Relaxed point defects in Li2CdSiS4 (Pmn21)

Each is one defect in a periodic cell, named by the atoms that it adds and removes. Nearby atoms may have rearranged, and its site needn't be the most stable one. Unless it was free, the lattice is the bulk crystal's, which may come from another functional.

One S vacancy (Cd8Li16S31Si8, charge +2), relaxed in r2SCAN:
63
Lattice="7.6565 6.8024 -6.3442 7.6565 -6.8024 -6.3442 -7.6565 6.8024 -6.3442" pbc="T T T"
S 7.665 4.796 -16.992
S 5.487 7.919 -16.672
Li 5.71 5.636 -15.889
S 3.841 2.06 -13.765
S 11.522 2.069 -13.816
S 3.833 8.862 -13.794
S 5.951 5.634 -13.5
S 7.618 2.572 -13.388
S 1.734 5.628 -13.429
Li 5.768 7.901 -12.778
Li 1.849 7.987 -12.771
Li 1.909 1.176 -12.707
Li 5.769 1.211 -12.668
Li 13.428 1.183 -12.718
Cd 3.879 4.354 -12.725
Si 7.656 4.605 -12.746
Li 9.585 1.58 -12.631
S 7.64 -2.108 -10.616
S -0.038 4.744 -10.593
S 7.662 4.739 -10.626
S 5.547 8.007 -10.365
S 2.118 1.167 -10.295
S 5.534 1.168 -10.279
S 9.735 1.156 -10.306
S -2.121 7.999 -10.334
S 2.11 8.045 -10.339
S 11.468 -2.567 -10.164
S 3.843 -2.532 -10.196
S 3.868 4.238 -10.148
Li 2.037 5.699 -10.129
Cd -0.053 2.379 -9.744
Li 1.957 -1.147 -9.556
Si 3.821 2.202 -9.553
Si 11.464 2.191 -9.578
Cd 7.632 2.46 -9.557
Li -2.016 5.654 -9.65
Li 5.725 5.681 -9.627
Si 3.842 9.032 -9.591
Cd -0.013 9.291 -9.601
Li 5.678 -1.122 -9.538
Li 9.656 -1.113 -9.499
S 3.753 2.043 -7.42
S 1.71 -1.176 -7.155
S 5.964 -1.179 -7.16
S -1.76 5.632 -7.151
S -5.919 5.697 -7.2
S 6.015 5.711 -7.204
S 0.045 2.572 -7.096
S 7.62 2.624 -7.002
S 7.67 -4.246 -6.948
Cd 3.84 -2.413 -6.426
Si 7.657 -2.199 -6.379
Li 5.77 1.094 -6.43
Cd -4.004 4.323 -6.382
Si 7.711 4.673 -6.426
Li 1.87 1.084 -6.317
Cd 4.473 4.056 -6.213
Si -0.555 4.294 -6.198
S 3.813 -2.589 -3.869
S 2.118 1.162 -3.944
Li 1.963 -1.171 -3.277
Si 3.826 2.188 -3.192
Cd 0.008 2.332 -3.122

One S vacancy (Cd8Li16S31Si8, charge -2), loosely relaxed in r2SCAN:
63
Lattice="7.6565 6.8024 -6.3442 7.6565 -6.8024 -6.3442 -7.6565 6.8024 -6.3442" pbc="T T T"
S 7.656 4.744 -16.954
S 5.625 8.074 -16.685
Li 5.714 5.749 -15.961
S 3.849 2.033 -13.783
S 11.465 2.034 -13.782
S 3.81 8.869 -13.808
S 5.949 5.611 -13.5
S 1.688 5.575 -13.429
S 7.657 2.56 -13.31
Li 1.787 1.195 -12.817
Li 13.527 1.195 -12.816
Cd 3.792 4.376 -12.758
Li 5.747 7.96 -12.803
Li 5.77 1.156 -12.693
Li 9.544 1.157 -12.693
Si 7.655 4.603 -12.726
Li 1.878 7.877 -12.728
S 7.656 4.726 -10.597
S 7.656 -1.809 -10.515
S 5.361 7.855 -10.396
S 5.503 1.174 -10.296
S 9.81 1.173 -10.296
S 2.033 1.272 -10.343
S -2.003 7.906 -10.273
S 2.004 7.904 -10.272
S 3.769 -2.627 -10.171
S 11.542 -2.627 -10.172
S 3.794 4.265 -10.181
Cd 0.001 3.44 -9.87
Li 1.941 -1.052 -9.617
Si 3.758 2.208 -9.605
Si 11.555 2.206 -9.604
Cd 7.657 2.378 -9.566
Li 5.68 5.624 -9.555
Si -3.751 8.922 -9.568
Si 3.751 8.923 -9.568
Li 5.638 -1.174 -9.46
Li 9.674 -1.174 -9.46
Li -1.812 5.531 -9.471
Li 1.812 5.531 -9.467
Cd 0.001 9.27 -9.522
S 7.656 -4.371 -7.532
S 3.847 2.066 -7.465
S 1.707 -1.193 -7.156
S 5.967 -1.227 -7.085
S -5.941 5.605 -7.134
S 5.942 5.604 -7.134
S -1.722 5.661 -7.071
S 1.72 5.661 -7.068
S 7.657 2.541 -6.993
S 0.001 2.585 -6.6
Li 1.911 1.156 -6.46
Si 7.656 -2.534 -6.366
Cd 3.863 -2.426 -6.413
Li 5.779 1.075 -6.385
Cd 3.805 4.35 -6.381
Cd -3.805 4.351 -6.38
Si 7.657 4.581 -6.392
Si -0.002 4.665 -6.264
S 2.296 1.05 -4.053
S 3.862 -2.539 -3.836
Cd 0.001 2.419 -3.747
Li 1.977 -1.18 -3.21

One S vacancy (Cd8Li16S31Si8, charge -1, atomic moments summing to 0.5 μB), relaxed in r2SCAN:
63
Lattice="7.6565 6.8024 -6.3442 7.6565 -6.8024 -6.3442 -7.6565 6.8024 -6.3442" pbc="T T T"
S 7.656 4.725 -16.954
S 5.635 8.105 -16.651
Li 5.731 5.751 -15.946
S 3.828 2.036 -13.791
S 11.485 2.037 -13.792
S 3.807 8.861 -13.786
S 5.947 5.619 -13.494
S 1.677 5.546 -13.377
S 7.657 2.556 -13.321
Li 5.81 7.994 -12.832
Li 1.847 1.133 -12.746
Li 13.466 1.132 -12.745
Li 5.768 1.156 -12.706
Li 9.546 1.156 -12.706
Cd 3.828 4.359 -12.743
Si 7.656 4.602 -12.734
Li 1.87 7.895 -12.738
Si -0.001 4.34 -12.614
S 7.656 -2.038 -10.605
S 7.656 4.722 -10.604
S 5.463 7.938 -10.398
S 5.506 1.151 -10.292
S 9.807 1.151 -10.291
S 2.022 1.303 -10.307
S -2.068 7.937 -10.299
S 2.068 7.936 -10.298
S 3.793 -2.583 -10.165
S 11.518 -2.583 -10.165
S 3.822 4.258 -10.169
Cd 0 3.284 -9.971
Li 1.925 -1.051 -9.602
Si 3.781 2.207 -9.574
Si 11.532 2.206 -9.574
Cd 7.656 2.392 -9.571
Li 5.703 5.656 -9.563
Si 3.798 8.973 -9.573
Li 5.703 -1.197 -9.474
Li 9.609 -1.197 -9.472
Li -1.899 5.6 -9.513
Li 1.898 5.598 -9.512
Cd 0 9.245 -9.533
S 3.849 2.058 -7.442
S 7.656 -4.389 -7.249
S 1.708 -1.183 -7.15
S 0 2.608 -7.053
S -5.941 5.599 -7.136
S 5.941 5.599 -7.136
S -1.716 5.662 -7.112
S 1.716 5.662 -7.111
S 5.979 -1.256 -7.034
S 7.657 2.536 -7.002
Li 1.847 1.192 -6.488
Cd 3.828 -2.442 -6.399
Li 5.787 1.093 -6.395
Cd -3.8 4.356 -6.385
Cd 3.8 4.355 -6.385
Si 0 4.592 -6.389
Si 7.657 4.574 -6.391
S 2.194 1.134 -4.054
S 3.835 -2.545 -3.826
Cd 0 2.377 -3.429
Li 1.954 -1.147 -3.219
Si 3.859 2.171 -3.228

One Si vacancy (Cd8Li16S32Si7, charge -4), loosely relaxed in r2SCAN:
63
Lattice="7.6565 6.8024 -6.3442 7.6565 -6.8024 -6.3442 -7.6565 6.8024 -6.3442" pbc="T T T"
S 7.658 4.687 -16.931
S 5.549 8.004 -16.689
Li 5.688 5.661 -15.986
S 3.816 2.106 -13.793
S 11.499 2.105 -13.793
S 3.826 8.866 -13.794
S 5.946 5.57 -13.532
S 1.709 5.656 -13.385
S 7.656 2.526 -13.293
Li 1.854 1.145 -12.789
Li 13.462 1.146 -12.789
Cd 3.818 4.368 -12.754
Li 5.817 7.903 -12.782
Li 1.881 8.009 -12.772
Li 5.717 1.034 -12.736
Li 9.597 1.036 -12.736
Si 7.659 4.573 -12.746
S 0.001 4.629 -10.593
S 7.658 4.735 -10.614
S 7.657 -1.793 -10.532
S -2.114 8.03 -10.382
S 2.118 8.031 -10.381
S 5.529 1.123 -10.289
S 9.787 1.124 -10.288
S 2.111 1.2 -10.345
S 5.524 7.956 -10.304
S 3.85 -2.561 -10.188
S 11.466 -2.562 -10.186
S 3.888 4.211 -10.219
Li 1.972 -1.141 -9.641
Si 3.83 2.181 -9.572
Si 11.486 2.18 -9.571
Cd 7.657 2.371 -9.614
Li -1.999 5.653 -9.63
Li 2.001 5.653 -9.633
Si 3.836 9.014 -9.576
Li 5.785 -1.214 -9.465
Li 9.53 -1.214 -9.466
Li 5.686 5.668 -9.478
Cd 0.001 9.165 -9.498
Cd 0.001 2.452 -9.2
S 3.833 2.063 -7.451
S -1.863 5.841 -7.408
S 1.856 5.845 -7.411
S 1.714 -1.231 -7.188
S 7.658 -4.234 -7.135
S -5.917 5.58 -7.073
S 5.919 5.582 -7.073
S 5.95 -1.148 -7.04
S 7.658 2.564 -7.038
S 0.002 2.33 -6.837
Cd 3.841 -2.435 -6.407
Si 7.659 -2.267 -6.359
Li 1.842 1.1 -6.438
Li 5.779 1.207 -6.428
Cd -3.456 4.425 -6.424
Cd 3.456 4.422 -6.422
Si 7.657 4.608 -6.389
S 2.136 1.153 -3.959
S 3.77 -2.592 -3.873
Cd 0.002 2.727 -3.592
Si 3.825 2.211 -3.233
Li 1.973 -1.135 -3.133

One Si vacancy (Cd8Li16S32Si7, charge -3, atomic moments summing to 0.6 μB), loosely relaxed in r2SCAN:
63
Lattice="7.6565 6.8024 -6.3442 7.6565 -6.8024 -6.3442 -7.6565 6.8024 -6.3442" pbc="T T T"
S 7.658 4.7 -16.935
S 5.534 7.992 -16.702
Li 5.682 5.659 -15.973
S 3.832 2.072 -13.798
S 11.487 2.071 -13.799
S 3.841 8.891 -13.782
S 5.938 5.573 -13.522
S 1.717 5.645 -13.393
S 7.657 2.539 -13.314
Li 1.842 1.157 -12.795
Li 13.476 1.158 -12.796
Li 5.847 7.916 -12.793
Li 1.896 7.999 -12.757
Li 5.765 1.093 -12.709
Li 9.553 1.105 -12.702
Cd 3.818 4.351 -12.737
Si 7.658 4.583 -12.746
S 7.677 -1.798 -10.603
S -0.003 4.591 -10.612
S 7.657 4.723 -10.614
S 2.122 1.19 -10.356
S -2.119 8.003 -10.36
S 2.122 7.997 -10.35
S 5.525 1.143 -10.278
S 9.789 1.14 -10.275
S 5.542 7.956 -10.313
S 3.861 -2.567 -10.195
S 11.46 -2.566 -10.188
S 3.857 4.232 -10.187
Li 1.979 -1.145 -9.631
Si 3.818 2.192 -9.559
Si 11.495 2.191 -9.56
Cd 7.658 2.377 -9.592
Li -1.936 5.63 -9.637
Li 1.921 5.624 -9.612
Si 3.85 9.003 -9.589
Li 5.809 -1.207 -9.488
Li 9.524 -1.202 -9.468
Li 5.71 5.662 -9.506
Cd 0 9.179 -9.522
Cd -0.002 2.37 -9.253
S 3.815 2.091 -7.437
S -1.707 5.833 -7.355
S 1.69 5.831 -7.319
S 7.659 -4.235 -7.157
S 1.719 -1.228 -7.18
S 5.945 -1.16 -7.059
S -5.91 5.58 -7.084
S 5.907 5.58 -7.083
S 7.657 2.556 -7.021
S -0.003 2.405 -6.882
Cd 3.841 -2.449 -6.398
Si 7.659 -2.269 -6.382
Li 1.807 1.117 -6.448
Li 5.762 1.194 -6.42
Cd -3.461 4.436 -6.432
Cd 3.467 4.434 -6.42
Si 7.656 4.596 -6.386
S 2.121 1.153 -3.969
S 3.794 -2.574 -3.851
Cd 0.005 2.729 -3.587
Li 1.949 -1.14 -3.161
Si 3.813 2.201 -3.243

One interstitial S atom (Cd8Li16S33Si8, charge -2), loosely relaxed in r2SCAN:
65
Lattice="7.6565 6.8024 -6.3442 7.6565 -6.8024 -6.3442 -7.6565 6.8024 -6.3442" pbc="T T T"
S 7.576 4.814 -17.043
S 5.522 8.099 -16.722
Li 5.634 5.738 -16.124
S 3.817 2.101 -13.806
S 1.449 5.601 -13.832
S 6.175 5.589 -13.821
S 3.818 8.95 -13.824
S 11.478 2.123 -13.706
S 7.622 2.509 -13.247
Cd 3.823 4.394 -12.885
Li 9.537 1.096 -12.824
Li 13.419 1.097 -12.819
Si 7.665 4.585 -12.775
Li 1.912 1.145 -12.633
Li 5.723 1.139 -12.634
Li 2.106 7.691 -12.584
Li 5.504 7.675 -12.572
S 3.798 6.378 -11.581
S 7.723 -1.992 -10.704
S 0.115 4.777 -10.653
S 7.516 4.777 -10.65
S 9.773 1.296 -10.379
S -2.106 7.99 -10.285
S 2.08 0.957 -10.204
S 5.563 0.953 -10.204
S 3.826 -2.402 -10.14
S 1.984 8.309 -10.134
S 5.65 8.295 -10.139
S 3.82 3.861 -9.965
Li 2.219 5.766 -9.903
Li 5.402 5.772 -9.925
Li 9.661 -1.065 -9.78
Si 11.475 2.304 -9.574
Cd 0.073 2.455 -9.583
Cd 7.567 2.454 -9.58
Li -1.853 5.656 -9.589
Li 1.839 -1.275 -9.478
Li 5.811 -1.275 -9.473
Si 3.819 9.172 -9.485
Si 3.823 1.91 -9.386
Cd -0.146 9.426 -9.437
S 3.819 1.749 -7.251
S 1.725 5.573 -7.277
S 5.917 5.574 -7.27
S -5.969 5.663 -7.166
S -1.704 5.661 -7.17
S 1.777 -1.232 -7.074
S 5.852 -1.231 -7.07
S -0.099 2.543 -7.026
S 7.737 2.544 -7.02
S 7.671 -4.289 -6.909
Cd 3.821 4.209 -6.637
Si 0.013 4.588 -6.472
Si 7.629 4.59 -6.466
Si 7.627 -2.213 -6.436
Li 1.733 1.097 -6.353
Li 5.903 1.097 -6.353
Cd -3.836 4.404 -6.37
Cd 3.814 -2.441 -6.262
S 3.819 4.215 -3.976
S 2.087 1.187 -3.941
S 3.815 -2.438 -3.754
Si 3.818 2.216 -3.257
Li 1.829 -1.145 -3.241
Cd 0.119 2.619 -3.1

One interstitial S atom (Cd8Li16S33Si8, charge -1, atomic moments summing to 0.7 μB), loosely relaxed in r2SCAN:
65
Lattice="7.6565 6.8024 -6.3442 7.6565 -6.8024 -6.3442 -7.6565 6.8024 -6.3442" pbc="T T T"
S 7.591 4.765 -17.006
S 5.528 8.061 -16.714
Li 5.664 5.723 -15.982
S 3.819 8.976 -13.856
S 3.828 2.065 -13.797
S 1.501 5.508 -13.809
S 11.472 2.153 -13.713
S 5.948 5.573 -13.586
S 7.634 2.526 -13.303
Li 9.536 1.096 -12.816
Li 13.397 1.086 -12.805
Cd 3.671 4.351 -12.752
Li 2.018 7.766 -12.786
Li 1.905 1.12 -12.673
Li 5.751 1.138 -12.673
Si 7.599 4.579 -12.732
Li 5.544 7.841 -12.544
S 3.686 6.561 -11.512
S 7.737 -1.984 -10.706
S 7.528 4.744 -10.61
S 0.098 4.771 -10.649
S 9.773 1.27 -10.382
S 11.519 -2.593 -10.267
S -2.094 7.96 -10.3
S 3.842 -2.415 -10.157
S 2.08 0.987 -10.249
S 5.565 0.971 -10.246
S 2.134 8.211 -10.207
S 3.845 3.902 -10.099
S 5.747 8.298 -10.104
Li 9.689 -1.083 -9.782
Li 2.174 5.659 -9.778
Li 5.443 5.807 -9.838
Si 11.48 2.297 -9.612
Cd 0.049 2.445 -9.589
Cd 7.586 2.42 -9.57
Li -1.878 5.635 -9.599
Li 1.866 -1.255 -9.515
Li 5.814 -1.262 -9.504
Si 3.827 1.937 -9.465
Si 3.923 9.179 -9.48
Cd -0.095 9.334 -9.497
S 3.812 1.83 -7.332
S 1.745 5.563 -7.268
S -5.98 5.64 -7.162
S 5.913 5.556 -7.247
S -1.689 5.664 -7.187
S 1.651 -1.184 -7.114
S 5.869 -1.227 -7.099
S -0.096 2.543 -7.028
S 7.704 2.524 -7.007
S 7.651 -4.315 -6.898
Cd 3.831 4.233 -6.524
Si 0.014 4.588 -6.472
Si 7.608 -2.247 -6.425
Li 1.755 1.137 -6.372
Li 5.851 1.096 -6.373
Cd -3.823 4.43 -6.395
Si 7.627 4.574 -6.444
Cd 3.749 -2.368 -6.331
S 2.124 1.181 -3.963
S 3.81 -2.451 -3.816
Li 1.848 -1.149 -3.236
Si 3.846 2.195 -3.237
Cd 0.221 2.646 -3.079

One interstitial Si atom (Cd8Li16S32Si9, charge +4), relaxed in r2SCAN:
65
Lattice="7.6565 6.8024 -6.3442 7.6565 -6.8024 -6.3442 -7.6565 6.8024 -6.3442" pbc="T T T"
S 5.602 7.881 -16.755
S 7.766 4.633 -16.733
Si 3.961 8.943 -15.951
Li 5.712 5.583 -15.898
S 11.492 1.983 -13.807
S 3.812 8.746 -13.829
S 3.724 2.1 -13.704
S 6.023 5.659 -13.472
S 1.742 5.908 -13.513
S 7.637 2.548 -13.184
Li 13.512 1.02 -12.864
Li 1.842 1.004 -12.771
Li 5.654 1.097 -12.793
Li 9.555 1.087 -12.77
Cd 4.052 4.321 -12.653
Si 7.711 4.642 -12.663
Li 5.746 7.916 -12.633
Si 0.082 11.193 -12.461
Si 1.122 7.308 -11.976
S -0.002 5.677 -10.969
S 7.663 -2.025 -10.567
S 7.699 4.705 -10.521
S 5.345 1.041 -10.39
S 9.825 1.225 -10.354
S 2.039 1.139 -10.347
Cd 7.474 2.228 -10.311
S -2.283 7.992 -10.268
S 3.805 4.213 -10.153
S 5.59 7.857 -10.237
S 11.439 -2.533 -10.073
S 2.08 7.853 -10.14
Li 5.639 -1.23 -9.735
Li 9.633 -1.038 -9.722
Si 3.736 2.17 -9.555
Si 3.973 8.992 -9.552
Li 2.073 -1.159 -9.47
Li -2.012 5.741 -9.494
Li 1.934 5.439 -9.423
Li 5.727 5.512 -9.43
Cd -0.307 9.211 -9.329
Cd -0.02 1.908 -9.216
Li 9.456 3.032 -8.215
S 5.81 -1.167 -7.38
S 3.731 2.023 -7.447
S -1.631 5.626 -7.157
S 1.766 -1.179 -7.072
S -5.895 5.25 -7.097
S 1.763 5.576 -7.085
S 6.051 5.263 -7.017
S 7.715 -4.072 -6.9
S -0.036 2.521 -6.835
S 7.735 2.133 -6.68
Si 7.548 -2.028 -6.612
Cd 3.825 -2.517 -6.385
Li 5.535 1.003 -6.364
Cd -3.576 4.228 -6.41
Li 1.859 1.12 -6.261
Cd 3.797 4.253 -6.27
Si 0.043 4.593 -6.339
S 2.014 1.176 -3.853
S -3.844 4.142 -3.898
S 3.947 -2.61 -3.822
Li 2.03 -1.13 -3.247
Cd -0.038 2.494 -3.169
Si 3.696 2.242 -3.131

One interstitial Si atom (Cd8Li16S32Si9, charge +3, atomic moments summing to 0.5 μB), relaxed in r2SCAN:
65
Lattice="7.6565 6.8024 -6.3442 7.6565 -6.8024 -6.3442 -7.6565 6.8024 -6.3442" pbc="T T T"
S 7.756 4.62 -16.816
S 5.605 7.896 -16.673
Li 5.766 5.603 -15.873
Si 3.907 8.869 -15.917
S 11.482 1.957 -13.828
S 3.706 8.76 -13.781
S 3.738 2.086 -13.749
S 6.018 5.624 -13.439
S 1.641 5.825 -13.308
S 7.637 2.514 -13.193
Li 5.653 1.082 -12.768
Li 9.555 1.05 -12.754
Li 13.509 1.071 -12.787
Li 1.854 1.083 -12.696
Li 5.744 7.943 -12.741
Cd 4.038 4.296 -12.641
Si 7.704 4.593 -12.648
Si 0.077 11.323 -12.562
Si 1.05 7.584 -12.169
S 7.65 -2.017 -10.599
S 7.701 4.635 -10.499
S -0.068 4.712 -10.538
S 5.368 0.994 -10.353
S 2.049 1.142 -10.282
S 9.826 1.063 -10.337
S -2.2 7.939 -10.271
S 2.024 7.923 -10.283
S 5.563 7.88 -10.32
S 3.845 -2.617 -10.186
Cd 7.53 2.143 -10.19
S 11.503 -2.541 -10.098
S 3.852 4.197 -10.139
Li 9.612 -1.176 -9.552
Li -2.034 5.607 -9.556
Si 3.96 8.999 -9.571
Li 2.016 -1.152 -9.474
Li 5.7 -1.24 -9.499
Si 3.762 2.155 -9.536
Cd -0.004 2.4 -9.475
Li 1.934 5.488 -9.521
Li 5.742 5.554 -9.468
Cd -0.215 9.18 -9.36
Li 9.558 3.358 -8.38
S 3.809 2.04 -7.42
S -1.665 5.629 -7.178
S 1.751 -1.216 -7.062
S 5.857 -1.221 -7.083
S -5.866 5.432 -7.091
S 1.744 5.58 -7.142
S 7.715 -4.185 -7.031
S 7.731 2.382 -6.99
S 6.029 5.426 -7.05
S -0.044 2.549 -6.942
Li 1.85 1.146 -6.402
Cd -3.592 4.257 -6.362
Si 0.022 4.595 -6.379
Cd 3.781 -2.557 -6.335
Si 7.535 -2.227 -6.295
Li 5.643 1.06 -6.336
Cd 3.797 4.309 -6.303
S 2.076 1.227 -3.985
S 3.767 -2.674 -3.761
Li 1.955 -1.001 -3.253
Cd -0.021 2.478 -3.263
Si 3.769 2.224 -3.183

S in place of one Li atom (Cd8Li15S33Si8, charge +1), loosely relaxed in r2SCAN:
64
Lattice="7.6565 6.8024 -6.3442 7.6565 -6.8024 -6.3442 -7.6565 6.8024 -6.3442" pbc="T T T"
S 7.618 4.662 -17.006
S 5.5 7.955 -16.665
Li 5.706 5.608 -15.949
S 4.088 2.172 -13.946
S 11.58 2.062 -13.761
S 3.829 8.824 -13.786
S 1.724 5.648 -13.458
S 5.998 5.667 -13.535
S 7.71 2.556 -13.394
Li 5.861 1.126 -12.764
Li 9.585 1.174 -12.755
Cd 3.891 4.422 -12.783
Si 7.683 4.594 -12.792
Li 13.425 0.967 -12.715
Li 5.763 7.938 -12.703
Li 1.872 7.982 -12.726
Si 0.021 4.742 -12.612
S 1.879 1.938 -12.339
S 7.684 4.717 -10.667
S 7.653 -2.066 -10.542
S 0.002 4.856 -10.506
S -2.079 7.951 -10.464
S 5.414 1.177 -10.37
S 11.466 -2.543 -10.282
S 9.738 1.158 -10.332
S 2.176 7.962 -10.303
S 5.578 7.952 -10.278
S 3.85 -2.576 -10.178
S 1.891 1.305 -10.211
S 3.815 4.294 -10.21
Li 1.906 -1.256 -9.664
Li 5.681 -1.146 -9.585
Li 9.618 -1.145 -9.564
Si 11.436 2.175 -9.56
Si 3.802 2.294 -9.574
Cd 7.612 2.42 -9.607
Li 5.754 5.619 -9.607
Cd 0.013 9.179 -9.603
Li -2.016 5.723 -9.513
Li 1.986 5.699 -9.499
Si 3.866 9.006 -9.541
Cd -0.318 2.608 -9.399
S 3.737 2.047 -7.487
S 5.942 -1.271 -7.156
S 1.735 -1.172 -7.211
S -5.971 5.539 -7.165
S 5.95 5.546 -7.214
S 7.61 2.464 -7.06
S -1.74 5.606 -7.093
S 1.673 5.648 -7.112
S -0.014 2.568 -6.909
S 7.708 -4.222 -6.768
Li 5.724 1.105 -6.514
Cd 3.808 4.385 -6.466
Cd 3.767 -2.455 -6.35
Li 1.843 1.098 -6.37
Cd -3.891 4.333 -6.403
Si 7.66 4.507 -6.447
Si -0.019 4.619 -6.332
S 2.185 1.127 -3.962
S 3.837 -2.585 -3.811
Cd 0.074 2.358 -3.387
Si 3.92 2.229 -3.348
Li 1.952 -1.207 -3.191

S in place of one Li atom (Cd8Li15S33Si8, charge +3), loosely relaxed in r2SCAN:
64
Lattice="7.6565 6.8024 -6.3442 7.6565 -6.8024 -6.3442 -7.6565 6.8024 -6.3442" pbc="T T T"
S 7.626 4.702 -16.972
S 5.518 7.91 -16.706
Li 5.674 5.587 -15.975
S 11.558 2.028 -13.783
S 3.845 8.763 -13.813
S 3.731 2.283 -13.618
S 6.039 5.687 -13.581
S 1.75 5.738 -13.49
S 7.592 2.543 -13.375
Li 9.536 1.193 -12.782
S 1.975 1.494 -12.785
Si 7.681 4.579 -12.776
Li 5.85 1.038 -12.728
Li 13.439 1.016 -12.746
Li 5.806 7.96 -12.747
Li 1.853 8.057 -12.721
Si 0.094 4.777 -12.632
Cd 3.932 4.828 -12.617
S 2.135 1.393 -10.662
S 7.681 4.727 -10.659
S 7.64 -2.045 -10.59
S 0.114 4.808 -10.533
S 5.599 1.193 -10.368
S 9.764 1.166 -10.366
S 5.51 7.922 -10.337
S 2.127 7.983 -10.317
S 3.876 -2.574 -10.178
S 11.392 -2.603 -10.205
S -2.188 7.962 -10.168
S 3.921 4.376 -10.148
Si 4.005 2.344 -9.69
Li 1.943 -1.302 -9.637
Li 5.702 -1.14 -9.555
Li 9.573 -1.106 -9.592
Si 11.467 2.148 -9.584
Si 3.834 9.002 -9.556
Cd 0.046 9.244 -9.561
Cd 7.737 2.458 -9.54
Li -1.944 5.63 -9.548
Li 2.024 5.741 -9.46
Li 5.846 5.687 -9.514
Cd -0.393 2.607 -9.435
S 3.655 1.999 -7.648
S 1.748 -1.225 -7.206
S -5.935 5.359 -7.196
S -1.735 5.576 -7.151
S 5.978 -1.284 -7.122
S 5.933 5.544 -7.135
S 1.701 5.655 -7.1
S 7.763 -4.133 -6.985
S 7.521 2.435 -6.994
S 0.032 2.563 -6.968
Cd 3.781 4.328 -6.487
Cd 3.782 -2.512 -6.355
Li 1.806 1.03 -6.356
Li 5.612 1.094 -6.389
Cd -3.789 4.23 -6.378
Si 7.622 4.472 -6.395
Si -0.002 4.618 -6.373
S 2.035 1.067 -3.85
S 3.9 -2.611 -3.826
Cd -0.093 2.422 -3.432
Si 3.72 2.189 -3.335
Li 1.986 -1.314 -3.23

S in place of one Li atom (Cd8Li15S33Si8, charge -1), loosely relaxed in r2SCAN:
64
Lattice="7.6565 6.8024 -6.3442 7.6565 -6.8024 -6.3442 -7.6565 6.8024 -6.3442" pbc="T T T"
S 7.658 4.709 -16.961
S 5.437 7.937 -16.712
Li 5.736 5.651 -15.876
S 3.648 1.985 -13.867
S 11.535 2.033 -13.804
S 3.847 8.859 -13.822
S 1.69 5.703 -13.536
S 7.617 2.523 -13.351
S 5.872 5.552 -13.449
Li 5.652 1.204 -12.795
Li 9.536 1.17 -12.784
Li 13.56 1.151 -12.76
Cd 3.677 4.216 -12.762
Li 5.827 7.929 -12.814
Si 7.608 4.557 -12.72
Li 1.939 7.964 -12.716
S 1.375 1.609 -11.363
S 7.662 -2.121 -10.692
S -0.124 5.016 -10.721
S 7.649 4.75 -10.6
S 9.726 1.152 -10.353
S 5.578 7.91 -10.36
S 5.697 1.214 -10.315
S 2.151 7.929 -10.302
S -2.118 7.993 -10.301
S 11.491 -2.515 -10.158
S 3.79 4.149 -10.174
Cd -0.244 2.663 -9.77
Li 5.719 -1.146 -9.679
S 2.389 0.895 -9.683
Li 9.574 -1.164 -9.603
Si 11.429 2.171 -9.602
Li 1.918 5.582 -9.603
Li 5.666 5.595 -9.594
Li -2.074 5.703 -9.566
Si 3.885 8.946 -9.589
Cd 0.017 9.205 -9.572
Li 1.982 -1.446 -9.533
Cd 7.742 2.481 -9.511
Si 4.056 2.19 -9.405
S 5.856 -1.058 -7.264
S 4.08 2.175 -7.288
S 0.002 2.606 -7.197
S -5.921 5.64 -7.174
S 6.009 5.637 -7.175
S -1.723 5.659 -7.165
S 1.717 5.653 -7.187
S 7.556 -4.071 -7.122
S 1.671 -1.254 -7.141
S 7.735 2.554 -6.978
Li 1.951 1.195 -6.694
Si 7.572 -2.064 -6.497
Cd -3.866 4.38 -6.463
Si -0.003 4.606 -6.47
Cd 3.847 -2.445 -6.439
Si 7.729 4.609 -6.412
Li 5.921 1.142 -6.306
Cd 3.868 4.502 -6.346
S 2.151 1.203 -4.17
S 3.782 -2.588 -3.877
S -3.768 4.164 -3.891
Si 3.805 2.223 -3.256
Cd 0.06 2.374 -3.28
Li 1.942 -1.077 -3.245

S in place of one Li atom (Cd8Li15S33Si8, charge -3), loosely relaxed in r2SCAN:
64
Lattice="7.6565 6.8024 -6.3442 7.6565 -6.8024 -6.3442 -7.6565 6.8024 -6.3442" pbc="T T T"
S 7.663 4.615 -16.958
Li 5.803 5.73 -15.939
S 3.872 8.764 -13.973
S 11.602 2.003 -13.862
S 3.716 1.987 -13.817
S 1.74 5.72 -13.619
S 5.926 5.604 -13.524
S 7.645 2.545 -13.363
Li 5.895 7.99 -12.905
Cd 3.737 4.288 -12.837
Si 7.654 4.598 -12.794
Li 1.948 7.955 -12.787
Li 5.655 1.171 -12.727
Li 9.607 1.201 -12.651
Li 13.723 1.212 -12.564
S 2.144 0.469 -11.379
S 12.184 0.513 -10.844
S 7.676 4.859 -10.675
S 0.035 4.966 -10.745
S 7.693 -1.953 -10.563
S 2.189 7.925 -10.353
S 5.617 8.024 -10.432
S 3.84 -2.6 -10.261
S 5.503 1.293 -10.273
S 9.256 1.313 -10.254
S -2.115 7.825 -10.252
S 3.916 4.362 -10.229
S 11.566 -2.621 -10.1
Cd -0.582 2.162 -9.883
Li 1.964 -1.155 -9.734
Li 5.664 -1.082 -9.659
Li 9.733 -1.019 -9.697
Si 11.192 2.005 -9.75
Li 1.958 5.592 -9.563
Li 5.755 5.775 -9.602
Si 3.897 8.983 -9.632
Cd 0.01 9.108 -9.598
S 2.126 1.403 -9.543
Li -1.923 5.426 -9.544
Si 3.954 2.408 -9.364
Cd 7.412 2.699 -9.411
S 5.91 -1.068 -7.256
S -5.915 5.416 -7.34
S 1.727 -1.222 -7.21
S 4.042 2.441 -7.247
S 6.096 5.701 -7.181
S 7.716 -4.088 -7.069
S -1.715 5.629 -7.109
S 1.677 5.742 -7.134
S 7.636 2.498 -6.916
S 0.092 2.639 -6.916
Li 2.015 1.255 -6.567
Cd 3.885 -2.47 -6.539
Si 7.662 -2.073 -6.475
Cd -3.826 4.295 -6.489
Si 7.719 4.555 -6.4
Li 5.767 1.138 -6.286
Si 0.024 4.617 -6.337
Cd 3.877 4.785 -6.226
S 2.153 1.16 -4.082
S 3.853 -2.754 -3.997
Li 2.055 -1.19 -3.381
Si 3.849 2.138 -3.211
Cd 0.094 2.494 -3.242
